Relaxed surfaces of CaIrSi3 (I4mm)

Miller indices refer to the conventional cell with roughly a = 4.2 Å, c = 9.9 Å. A slab's termination, or an adsorbate's site, needn't be the most stable one. Unless it was free, the lattice is the bulk crystal's, which may come from another functional.

A (100) slab (6 Ca, 6 Ir and 18 Si atoms), relaxed in r2SCAN:
30
Lattice="4.1838 0 0 0 9.884 0 0 0 25.4794" pbc="T T F"
Si 2.092 7.221 7.512
Si 2.092 2.398 7.566
Ir 0 3.46 7.588
Si 0 5.824 7.587
Ca 0 9.878 7.639
Si 0 2.398 9.634
Si 0 7.29 9.634
Ir 2.092 8.43 9.562
Si 2.092 0.924 9.663
Ca 2.092 4.886 9.654
Si 2.092 7.313 11.646
Ca 0 0.007 11.718
Ir 0 3.464 11.737
Si 0 5.806 11.668
Si 2.092 2.369 11.768
Si 0 7.311 13.711
Ir 2.092 8.406 13.742
Si 2.092 0.864 13.811
Si 0 2.371 13.834
Ca 2.092 4.949 13.761
Si 2.092 2.348 15.846
Si 0 5.866 15.817
Si 2.092 7.34 15.845
Ca 0 9.828 15.825
Ir 0 3.488 15.918
Ca 2.092 4.936 17.841
Si 2.092 0.882 17.892
Si 0 7.34 17.914
Ir 2.092 8.402 17.891
Si 0 2.279 17.967

A (101) slab (4 Ca, 4 Ir and 12 Si atoms), relaxed in r2SCAN with the first 8 atoms held:
20
Lattice="4.1838 0 0 -2.0919 5.3665 0 0 0 29.4316" pbc="T T F"
Si 2.092 0.547 12.29
Ir 0 1.564 12.72
Si 0 3.729 13.637
Si 2.092 5.098 14.216
Ca 2.092 2.093 15.216
Si 0 4.282 16.142
Ir 2.092 5.3 16.573
Si 0 2.098 17.489
Ca 2.092 5.313 7.77
Si 2.092 2.225 8.455
Ir 0 3.197 8.869
Si 0 5.324 9.826
Si 0 1.381 10.367
Ca 2.092 3.726 11.382
Si 2.092 3.469 18.07
Ca 2.092 0.448 18.968
Si 0 2.675 19.946
Ir 2.092 3.681 20.427
Si 0 0.519 21.293
Si 2.092 1.808 21.814

A (112) slab (6 Ca, 6 Ir and 18 Si atoms), relaxed in r2SCAN with the first 10 atoms held:
30
Lattice="5.7598 0 0 0 5.9167 0 0 0 28.9189" pbc="T T F"
Ir 5.698 0 12.587
Si 3.99 1.479 13.288
Ca 1.19 2.958 13.336
Si 3.99 4.438 13.288
Si 1.955 0 13.794
Ir 4.178 2.958 15.125
Si 2.47 1.479 15.827
Si 2.47 4.438 15.827
Ca 5.431 0 15.875
Si 0.435 2.958 16.332
Ir 2.992 0 7.621
Ca 4.14 2.958 8.287
Si 1.269 1.307 8.358
Si 1.269 4.61 8.358
Si 4.996 0 8.691
Ir 1.459 2.958 9.998
Ca 2.75 0 10.825
Si 5.494 1.485 10.754
Si 5.494 4.431 10.754
Si 3.453 2.958 11.245
Ir 2.626 0 17.67
Ca 3.93 2.958 18.318
Si 0.962 1.52 18.393
Si 0.962 4.397 18.393
Si 4.634 0 18.856
Ir 1.154 2.958 20.283
Ca 2.356 0 20.893
Si 5.184 1.396 20.856
Si 5.184 4.521 20.856
Si 3.282 2.958 21.257

A (103) slab (6 Ca, 6 Ir and 18 Si atoms), relaxed in r2SCAN with the first 10 atoms held:
30
Lattice="4.1838 0 0 -2.0919 7.9879 0 0 0 29.2564" pbc="T T F"
Si 0 2.877 12.687
Si 0 0.314 12.813
Ca 0 6.107 13.407
Ir 2.092 3.561 13.555
Si 2.092 1.234 13.981
Si 2.092 7.578 15.275
Si 2.092 5.015 15.402
Ca 0 2.82 15.996
Ir 2.092 0.274 16.143
Si 0 5.935 16.57
Si 2.093 1.348 7.698
Si 0.002 6.893 7.683
Ca 2.093 4.614 8.218
Ir 0.001 2.084 8.442
Si 2.093 7.754 8.814
Si 0.001 6.176 10.123
Si 0.001 3.565 10.218
Ca 2.093 1.374 10.855
Ir 2.093 6.81 11.003
Si 2.093 4.472 11.373
Si 2.092 4.357 17.852
Si 2.092 1.76 17.96
Ca 2.092 7.568 18.49
Ir 0 5.034 18.785
Si 0 2.69 19.068
Si 2.092 1.126 20.396
Si 0.001 6.644 20.547
Ca 2.092 4.348 21.103
Ir 0 1.765 21.179
Si 2.093 7.485 21.796
